Relaxed structures from a DFT study of a vacancy of Ta in TaN (P-6m2)

They can include metastable forms and reference structures, such as a clean host or a free molecule. Learned potentials proposed many of the starting structures, and made any amorphous part.

A periodic cell (N48Ta47), relaxed in PBEsol:
95
Lattice="0 -10.1294 0 -8.7723 5.0647 0 0 0 -11.4834" pbc="T T T"
N -2.916 -8.441 -10.058
N -0.004 -8.436 -10.058
N -4.399 -5.917 -10.062
N -1.464 -5.917 -10.058
N -5.843 -3.371 -10.058
N -2.931 -3.376 -10.058
N -4.383 -0.852 -10.058
N -1.448 -0.853 -10.062
N -7.31 -0.829 -10.062
N -7.31 -5.81 -10.012
N -0.086 -3.427 -10.012
N -5.761 1.637 -10.012
Ta -7.31 2.532 -8.743
Ta -1.461 -7.598 -8.617
Ta -8.762 -5.057 -8.619
Ta -5.857 -5.057 -8.619
Ta -2.932 -5.07 -8.615
Ta -0.011 -5.062 -8.619
Ta -7.31 -2.523 -8.615
Ta -4.386 -2.533 -8.617
Ta -1.464 -2.545 -8.619
Ta -5.836 0.003 -8.619
Ta -2.915 -0.006 -8.615
Ta -4.383 2.52 -8.619
N -4.389 -5.912 -7.177
N -1.463 -5.909 -7.178
N -8.77 -3.376 -7.178
N -5.849 -3.376 -7.178
N -2.924 -3.379 -7.178
N -7.31 -0.841 -7.177
N -4.384 -0.844 -7.178
N -1.458 -0.847 -7.177
N -8.758 1.695 -7.197
N -5.861 1.695 -7.197
N -2.923 1.685 -7.178
N -7.31 4.204 -7.197
Ta -1.462 -7.598 -5.744
Ta -5.851 -5.071 -5.744
Ta -2.925 -5.066 -5.744
Ta -7.31 -2.532 -5.744
Ta -4.386 -2.533 -5.744
Ta -1.456 -2.533 -5.744
Ta -8.769 0.004 -5.744
Ta -5.851 0.004 -5.744
Ta -2.923 -0.001 -5.744
Ta -7.31 2.532 -5.744
Ta -4.392 2.532 -5.744
Ta -8.769 5.059 -5.744
N -4.389 -5.912 -4.311
N -1.464 -5.909 -4.311
N -8.77 -3.376 -4.311
N -5.85 -3.376 -4.311
N -2.924 -3.38 -4.311
N -7.31 -0.841 -4.311
N -4.384 -0.844 -4.311
N -1.458 -0.847 -4.311
N -8.759 1.695 -4.292
N -5.861 1.695 -4.292
N -2.924 1.685 -4.311
N -7.31 4.204 -4.292
Ta -1.462 -7.598 -2.871
Ta -8.763 -5.058 -2.869
Ta -5.857 -5.058 -2.869
Ta -2.932 -5.071 -2.873
Ta -0.011 -5.062 -2.869
Ta -7.31 -2.524 -2.873
Ta -4.386 -2.533 -2.871
Ta -1.464 -2.545 -2.869
Ta -5.836 0.003 -2.869
Ta -2.915 -0.006 -2.873
Ta -4.383 2.519 -2.869
Ta -7.31 2.531 -2.745
N -7.31 -5.81 -1.477
N -0.086 -3.427 -1.476
N -5.761 1.637 -1.477
N -2.916 -8.441 -1.431
N -0.004 -8.436 -1.431
N -4.399 -5.918 -1.426
N -1.465 -5.917 -1.431
N -5.843 -3.371 -1.431
N -2.932 -3.376 -1.431
N -4.383 -0.852 -1.431
N -1.448 -0.853 -1.426
N -7.31 -0.829 -1.426
Ta -1.462 -7.598 -0.003
Ta -8.729 -5.085 -0.003
Ta -5.89 -5.085 -0.003
Ta -2.933 -5.071 -0.003
Ta -0.004 -5.019 -0.002
Ta -1.424 -2.56 -0.002
Ta -7.31 -2.522 -0.003
Ta -4.386 -2.533 -0.003
Ta -5.843 0.046 -0.003
Ta -2.914 -0.006 -0.003
Ta -4.424 2.504 -0.003

A periodic cell (N48Ta47, net moment 1.5 μB), relaxed in r2SCAN:
95
Lattice="0 -10.1722 0 -8.8094 5.0861 0 0 0 -11.5388" pbc="T T T"
N -2.929 -8.477 -10.107
N -0.003 -8.47 -10.107
N -4.422 -5.944 -10.11
N -1.473 -5.94 -10.107
N -7.341 -5.829 -10.06
N -5.87 -3.384 -10.107
N -2.944 -3.391 -10.107
N -0.091 -3.443 -10.06
N -4.4 -0.854 -10.107
N -1.451 -0.857 -10.11
N -7.341 -0.828 -10.11
N -5.782 1.643 -10.06
Ta -7.341 2.543 -8.787
Ta -1.468 -7.629 -8.657
Ta -8.799 -5.078 -8.658
Ta -5.883 -5.078 -8.658
Ta -2.945 -5.091 -8.654
Ta -0.012 -5.081 -8.658
Ta -1.47 -2.556 -8.658
Ta -7.341 -2.533 -8.654
Ta -4.405 -2.543 -8.657
Ta -5.86 0.005 -8.658
Ta -2.927 -0.005 -8.654
Ta -4.402 2.53 -8.658
N -4.408 -5.936 -7.21
N -1.47 -5.933 -7.211
N -8.808 -3.389 -7.211
N -5.875 -3.389 -7.211
N -2.937 -3.393 -7.211
N -7.341 -0.843 -7.21
N -4.402 -0.847 -7.211
N -1.464 -0.85 -7.21
N -8.798 1.702 -7.229
N -5.885 1.702 -7.229
N -2.936 1.693 -7.211
N -7.341 4.225 -7.229
Ta -1.468 -7.629 -5.769
Ta -5.876 -5.091 -5.769
Ta -2.938 -5.087 -5.769
Ta -7.341 -2.541 -5.769
Ta -4.405 -2.543 -5.769
Ta -1.463 -2.543 -5.769
Ta -8.807 0.004 -5.769
Ta -5.876 0.005 -5.769
Ta -2.934 -0.001 -5.769
Ta -7.341 2.543 -5.769
Ta -4.41 2.543 -5.769
Ta -8.807 5.082 -5.769
N -4.408 -5.936 -4.328
N -1.47 -5.933 -4.328
N -8.808 -3.389 -4.328
N -5.875 -3.389 -4.328
N -2.937 -3.393 -4.328
N -7.341 -0.843 -4.328
N -4.402 -0.847 -4.328
N -1.464 -0.85 -4.328
N -8.798 1.702 -4.309
N -5.885 1.702 -4.309
N -2.936 1.693 -4.328
N -7.341 4.225 -4.309
Ta -1.468 -7.629 -2.882
Ta -8.799 -5.078 -2.881
Ta -5.883 -5.078 -2.881
Ta -2.945 -5.091 -2.884
Ta -0.012 -5.081 -2.881
Ta -1.47 -2.556 -2.881
Ta -7.341 -2.533 -2.884
Ta -4.405 -2.543 -2.882
Ta -5.86 0.005 -2.881
Ta -2.927 -0.005 -2.884
Ta -4.402 2.53 -2.881
Ta -7.341 2.543 -2.752
N -7.341 -5.829 -1.479
N -0.091 -3.443 -1.479
N -5.782 1.643 -1.479
N -2.929 -8.477 -1.432
N -0.003 -8.47 -1.432
N -4.422 -5.944 -1.429
N -1.473 -5.94 -1.432
N -5.87 -3.384 -1.432
N -2.944 -3.391 -1.432
N -4.4 -0.854 -1.432
N -1.451 -0.857 -1.429
N -7.341 -0.828 -1.429
Ta -1.468 -7.629 0
Ta -8.767 -5.096 0
Ta -5.915 -5.096 0
Ta -2.95 -5.094 0
Ta -0.012 -5.044 0
Ta -1.438 -2.574 0
Ta -7.341 -2.528 0
Ta -4.405 -2.543 0
Ta -5.861 0.042 0
Ta -2.923 -0.008 0
Ta -4.435 2.512 0

A periodic cell (N48Ta47, net moment 1.2 μB), relaxed in RPBE:
95
Lattice="0 -10.2686 0 -8.8929 5.1343 0 0 0 -11.6514" pbc="T T T"
N -2.955 -8.558 -10.205
N -0.004 -8.549 -10.205
N -4.465 -6.001 -10.21
N -1.487 -5.997 -10.205
N -7.411 -5.884 -10.158
N -0.092 -3.476 -10.158
N -5.925 -3.415 -10.205
N -2.973 -3.424 -10.205
N -4.441 -0.863 -10.205
N -1.464 -0.866 -10.21
N -7.411 -0.834 -10.21
N -5.837 1.658 -10.158
Ta -7.411 2.567 -8.871
Ta -1.482 -7.701 -8.741
Ta -8.882 -5.125 -8.743
Ta -5.94 -5.125 -8.743
Ta -2.974 -5.14 -8.739
Ta -0.014 -5.129 -8.743
Ta -7.411 -2.556 -8.739
Ta -4.446 -2.567 -8.741
Ta -1.484 -2.582 -8.743
Ta -5.915 0.005 -8.743
Ta -2.954 -0.006 -8.739
Ta -4.444 2.553 -8.743
N -4.45 -5.992 -7.281
N -1.485 -5.989 -7.281
N -8.891 -3.421 -7.281
N -5.931 -3.421 -7.281
N -2.965 -3.425 -7.281
N -7.411 -0.851 -7.281
N -4.444 -0.855 -7.281
N -1.478 -0.858 -7.281
N -8.881 1.718 -7.3
N -5.94 1.718 -7.3
N -2.964 1.709 -7.281
N -7.411 4.265 -7.3
Ta -1.482 -7.701 -5.826
Ta -5.931 -5.139 -5.826
Ta -2.966 -5.135 -5.826
Ta -7.411 -2.565 -5.826
Ta -4.446 -2.567 -5.826
Ta -1.477 -2.567 -5.826
Ta -8.89 0.004 -5.826
Ta -5.931 0.004 -5.826
Ta -2.962 -0.001 -5.826
Ta -7.411 2.567 -5.826
Ta -4.452 2.567 -5.826
Ta -8.89 5.13 -5.826
N -4.45 -5.992 -4.371
N -1.485 -5.989 -4.37
N -8.891 -3.421 -4.37
N -5.931 -3.421 -4.37
N -2.965 -3.425 -4.37
N -7.411 -0.851 -4.371
N -4.444 -0.855 -4.37
N -1.478 -0.858 -4.371
N -8.881 1.718 -4.351
N -5.94 1.718 -4.351
N -2.964 1.709 -4.37
N -7.411 4.265 -4.351
Ta -1.482 -7.701 -2.911
Ta -8.882 -5.125 -2.909
Ta -5.94 -5.125 -2.909
Ta -2.974 -5.14 -2.913
Ta -0.014 -5.129 -2.909
Ta -7.411 -2.556 -2.913
Ta -4.446 -2.567 -2.911
Ta -1.484 -2.582 -2.909
Ta -5.915 0.005 -2.909
Ta -2.954 -0.006 -2.913
Ta -4.444 2.553 -2.909
Ta -7.411 2.567 -2.78
N -7.411 -5.884 -1.493
N -0.092 -3.476 -1.493
N -5.837 1.658 -1.493
N -2.955 -8.558 -1.447
N -0.004 -8.549 -1.447
N -4.465 -6.001 -1.441
N -1.487 -5.997 -1.447
N -5.925 -3.415 -1.447
N -2.973 -3.424 -1.447
N -4.441 -0.863 -1.447
N -1.464 -0.866 -1.441
N -7.411 -0.834 -1.441
Ta -1.482 -7.701 0
Ta -8.849 -5.142 0
Ta -5.972 -5.142 0
Ta -2.978 -5.142 0
Ta -0.015 -5.093 0
Ta -7.411 -2.551 0
Ta -4.446 -2.567 0
Ta -1.454 -2.601 0
Ta -5.913 0.041 0
Ta -2.95 -0.008 0
Ta -4.475 2.533 0
